Relaxed surfaces of SZr4Si4As2Se (Amm2)

Miller indices refer to the conventional cell with roughly a = 3.7 Å, b = 3.7 Å, c = 31.0 Å. A slab's termination, or an adsorbate's site, needn't be the most stable one. Unless it was free, the lattice is the bulk crystal's, which may come from another functional.

A (001) slab (2 As, 1 S, 1 Se, 4 Si and 4 Zr atoms), relaxed in r2SCAN with the first 4 atoms held:
12
Lattice="3.7071 0 0 0 3.7357 0 0 0 28.5443" pbc="T T F"
Zr 1.854 0 12.65
Si 0 1.868 13.431
Si 1.854 1.868 14.951
Zr 0 0 15.82
S 1.854 0 7.488
Zr 0 1.868 8.392
Si 0 0 10.513
Si 1.854 1.868 10.514
As 1.854 0 18.006
As 0 1.868 18.001
Zr 1.854 1.868 20.068
Se 0 0 21.2

A (115) slab (10 As, 5 S, 5 Se, 20 Si and 20 Zr atoms), relaxed in r2SCAN with the first 21 atoms held:
60
Lattice="5.2629 0 0 -1.3664 16.8659 0 0 0 26.1825" pbc="T T F"
Si 1.387 0.057 11.03
Si 4.018 0.054 11.029
S 1.346 13.626 11.062
Zr 3.978 14.456 11.414
Zr 3.998 9.91 12.346
As 0.061 7.45 12.733
As 2.692 7.45 12.733
Se 1.366 10.771 12.711
Si 1.387 4.134 12.757
Zr 2.713 1.502 13.071
Zr 4.018 4.934 13.096
Si 0.081 2.222 13.376
S 3.998 12.6 13.485
Si 0.041 15.893 13.451
Si 2.672 15.897 13.453
Zr 1.366 13.429 13.837
Zr 1.387 8.884 14.769
Se 4.018 9.745 15.134
Si 4.038 3.108 15.18
As 0.081 6.424 15.156
As 2.713 6.424 15.156
As 0.061 9.611 7.569
As 2.652 9.607 7.587
Se 1.356 12.824 7.651
Si 1.421 6.083 7.776
Zr 3.988 12.004 7.828
Si -0.015 4.341 8.33
Zr 4.039 7.024 8.31
Zr 2.647 3.565 8.435
Si 1.395 1.003 8.702
Si 3.988 1.005 8.697
S 3.981 14.6 8.692
Zr 1.342 15.356 9.131
Zr 1.359 10.994 9.853
As 0.056 8.527 10.207
As 2.687 8.523 10.195
Si 4.01 5.122 10.302
Se 3.989 11.796 10.389
Zr 1.371 5.951 10.634
Zr 0.076 2.582 10.662
Si 2.71 3.238 11.003
Zr 0.083 0.533 15.51
Zr 1.41 3.932 15.547
S 1.378 11.581 15.725
Si 2.684 1.303 15.821
Si 0.071 14.927 15.864
Si 2.649 14.922 15.867
Zr 4.001 12.45 16.113
Zr 4.026 7.859 17.169
Se 1.392 8.708 17.618
Si 1.454 2.078 17.817
Zr 4.074 2.899 17.769
As 0.11 5.372 17.848
As 2.717 5.368 17.838
Zr 1.351 16.411 17.831
Si -0.007 13.926 18.131
Si 2.741 13.926 18.13
Zr 1.37 11.512 18.179
S 4.013 10.673 18.252
Si 0.058 0.283 18.363

A (104) slab (8 As, 4 S, 4 Se, 16 Si and 16 Zr atoms), relaxed in r2SCAN with the first 18 atoms held:
48
Lattice="3.7357 0 0 1.8679 17.2091 0 0 0 27.5644" pbc="T T F"
Si 1.868 13.599 11.331
Zr 1.868 1.968 11.94
Zr 3.736 6.637 12.115
Zr 1.868 10.885 12.089
Zr 3.736 15.518 12.247
As 3.736 3.931 12.877
Si 3.736 12.797 13.002
Si 3.736 0.385 13.238
S 3.736 9.273 13.374
Se 1.868 6.682 14.191
Si 1.868 15.424 14.256
As 1.868 3.132 14.55
Si 1.868 12.002 14.676
Zr 1.868 0.371 15.285
Zr 1.868 9.288 15.434
Zr 3.736 5.04 15.461
Zr 3.736 13.921 15.592
As 3.736 2.334 16.222
Se 1.868 9.976 7.39
As 1.868 6.489 7.476
Si 3.736 1.72 7.604
Si 1.868 14.94 8.071
Zr 1.868 3.497 8.687
Zr 3.736 8.435 8.696
Zr 1.868 12.299 8.945
Zr 3.736 17.122 8.875
As 3.736 5.686 9.132
Si 3.736 14.355 9.581
Si 3.736 1.92 9.92
S 3.736 10.841 10.111
Se 1.868 8.287 10.813
Si 1.868 16.959 10.878
As 1.868 4.828 11.05
Si 3.736 11.225 16.332
Si 1.868 16.044 16.604
S 3.736 7.673 16.678
Se 1.868 5.09 17.444
Si 1.868 13.91 17.614
Si 1.868 10.383 18.061
As 1.868 1.514 18.281
Zr 3.736 15.933 18.644
Zr 1.868 7.615 18.683
Zr 3.736 3.62 18.754
Zr 3.736 12.397 18.861
Si 3.736 9.712 19.528
S 3.736 6.073 19.872
Si 1.868 14.28 19.907
As 3.736 1.07 19.996

A (113) slab (8 As, 4 S, 4 Se, 16 Si and 16 Zr atoms), relaxed in r2SCAN with the first 18 atoms held:
48
Lattice="5.2629 0 0 1.2853 16.0238 0 0 0 24.8314" pbc="T T F"
As 2.672 9.786 10.805
As 5.303 9.786 10.805
S 1.346 14.99 10.77
Zr 3.978 15.863 10.992
Si 3.998 6.512 11.33
Zr 1.366 7.354 11.544
Zr 5.324 3.958 12.038
Si 2.692 4.715 12.231
Zr 3.998 11.511 12.601
Si 1.387 1.573 12.79
Si 4.018 1.569 12.789
Se 1.366 12.417 12.831
S 3.998 14.342 13.32
As 2.692 9.138 13.355
As 5.324 9.138 13.355
Zr 1.366 15.215 13.542
Si 1.387 5.864 13.88
Zr 4.018 6.706 14.094
Se 1.35 13.684 7.543
Zr 3.98 12.891 7.836
As 5.322 10.497 7.947
Si 1.371 2.772 7.955
Si 4.04 2.897 7.987
As 2.619 10.491 7.996
S 3.981 15.601 8.291
Zr 0.055 0.403 8.622
Si 1.357 7.108 8.716
Zr 4.007 8.076 9.077
Si 5.224 5.364 9.401
Zr 2.616 4.68 9.55
Zr 1.345 12.186 10
Si 1.368 2.21 10.318
Si 3.983 2.218 10.314
Se 3.979 13.074 10.397
Zr 2.699 3.379 14.584
Si 5.3 4.149 14.745
Zr 1.379 10.8 15.155
Si 1.375 0.948 15.308
Si 4.049 0.958 15.311
Se 4.009 11.722 15.488
Zr 4.005 14.563 15.721
S 1.373 13.772 15.893
As 2.754 8.456 16.216
As 5.296 8.453 16.176
Zr 1.431 6.031 16.477
Si 4.08 5.225 16.6
Zr 5.345 2.768 16.958
Si 2.665 3.564 17.437

A (113) slab (8 As, 4 S, 4 Se, 16 Si and 16 Zr atoms), relaxed in r2SCAN with the first 19 atoms held:
48
Lattice="5.2629 0 0 1.2853 16.0238 0 0 0 25.3902" pbc="T T F"
As 2.672 9.786 10.805
As 5.303 9.786 10.805
S 1.346 14.99 10.77
Zr 3.978 15.863 10.992
Si 3.998 6.512 11.33
Zr 1.366 7.354 11.544
Zr 5.324 3.958 12.038
Si 2.692 4.715 12.231
Zr 3.998 11.511 12.601
Si 1.387 1.573 12.79
Si 4.018 1.569 12.789
Se 1.366 12.417 12.831
S 3.998 14.342 13.32
As 2.692 9.138 13.355
As 5.324 9.138 13.355
Zr 1.366 15.215 13.542
Si 1.387 5.864 13.88
Zr 4.018 6.706 14.094
Zr 2.713 3.309 14.589
Se 1.343 13.682 7.516
Zr 3.974 12.88 7.814
As 2.636 10.494 7.946
As 5.308 10.499 7.918
S 3.972 15.704 8.239
Si 1.405 7.096 8.685
Zr 0.048 0.287 8.753
Zr 4.015 8.096 9.071
Si 5.234 5.449 9.495
Zr 2.632 4.69 9.63
Zr 1.346 12.151 9.98
Si 1.392 2.221 10.238
Si 3.969 2.227 10.225
Se 3.98 13.077 10.365
Si 5.311 4.143 14.773
Zr 1.37 10.834 15.14
Si 1.377 0.957 15.26
Si 4.047 0.961 15.254
Se 4.001 11.707 15.472
S 1.362 13.633 15.801
Zr 3.989 14.553 15.886
As 2.718 8.439 16.157
As 5.33 8.424 16.191
Zr 1.415 5.989 16.48
Si 4.052 5.192 16.61
Zr 5.34 2.714 17.051
Si 2.687 3.473 17.474
Si 1.367 0.326 17.586
Si 4.002 0.394 17.593

A (015) slab (8 As, 4 S, 4 Se, 16 Si and 16 Zr atoms), relaxed in r2SCAN with the first 20 atoms held:
48
Lattice="3.7071 0 0 0 18.122 0 0 0 27.2284" pbc="T T F"
Zr 0 0.728 11.21
Si 0 3.738 11.58
Si 0 7.196 11.68
Zr 1.854 14.212 11.82
Zr 0 9.974 12.189
As 1.854 16.986 12.331
Si 1.854 2.435 12.363
Zr 1.854 5.37 12.778
Si 1.854 8.155 13.283
S 1.854 11.709 13.326
Se 0 14.373 13.903
As 0 17.949 13.932
Zr 0 2.653 14.412
Si 0 5.663 14.782
Si 0 9.121 14.882
Zr 1.854 16.137 15.022
Zr 0 11.899 15.391
As 1.854 0.79 15.533
Si 1.854 4.361 15.565
Zr 1.854 7.295 15.98
As 0 13.909 7.155
Se 0 10.427 7.402
Zr 0 16.901 8.228
Si 0 1.713 8.268
Si 0 5.564 8.574
Zr 1.854 12.077 8.558
As 1.854 14.841 8.742
Si 1.854 0.549 9.101
Zr 0 8.263 9.189
Zr 1.854 3.483 9.595
Si 1.854 6.281 10.03
S 1.854 9.833 10.211
As 0 15.906 10.625
Se 0 12.447 10.669
Si 1.854 10.052 16.42
S 1.854 13.619 16.491
Se 0 16.265 17.011
As 0 1.772 17.453
Zr 0 4.537 17.579
Si 0 7.407 18.069
Si 0 11.051 18.078
Zr 1.854 17.871 18.151
Zr 0 13.869 18.487
Si 1.854 6.238 18.937
Zr 1.854 9.174 18.958
As 1.854 2.482 19.099
Si 1.854 11.832 19.535
S 1.854 15.509 19.513

A (111) slab (8 As, 4 S, 4 Se, 16 Si and 16 Zr atoms), relaxed in r2SCAN with the first 18 atoms held:
48
Lattice="5.2629 0 0 -1.3259 15.5857 0 0 0 25.1258" pbc="T T F"
Zr 2.672 5.624 10.803
Si 0.041 6.402 10.869
As 0.041 10.95 11.254
As 2.672 10.95 11.254
Si 1.366 3.39 11.934
Si 3.998 3.394 11.935
Si 3.998 7.806 12.309
Zr 1.366 8.671 12.382
Zr 3.998 12.945 12.744
Se 1.366 13.877 12.823
S 0.061 0.27 12.991
Zr 2.692 1.168 13.067
Zr 0.061 5.402 13.425
Si 2.692 6.18 13.491
As 0.061 10.727 13.876
As 2.692 10.727 13.876
Si 1.387 3.172 14.557
Si 4.018 3.168 14.556
Se 1.346 14.24 7.378
S 0.042 0.746 7.846
Zr 3.977 13.496 7.809
Si 2.691 6.735 8.144
Zr 2.673 1.389 8.276
As 0.041 11.162 8.313
Zr 0.034 5.828 8.36
As 2.625 11.164 8.354
Si 1.334 3.569 9.37
Si 4.011 3.559 9.363
Si 1.303 8.003 9.531
Zr 3.956 8.912 9.752
Zr 1.345 13.14 10.062
Se 3.98 14.099 10.297
S 2.678 0.401 10.497
Zr 0.046 1.342 10.559
Si 1.316 7.483 14.88
Zr 3.989 8.456 14.972
Zr 1.379 12.719 15.347
Zr 0.068 0.913 15.518
Se 4.008 13.627 15.533
S 1.37 15.577 15.567
Zr 2.743 5.259 16.011
Si 0.129 5.738 16.424
As 0.055 10.511 16.691
As 2.723 10.52 16.741
Si 4.019 2.953 16.961
Si 1.349 3.069 16.972
Zr 1.402 8.197 17.365
Si 4.045 7.31 17.571
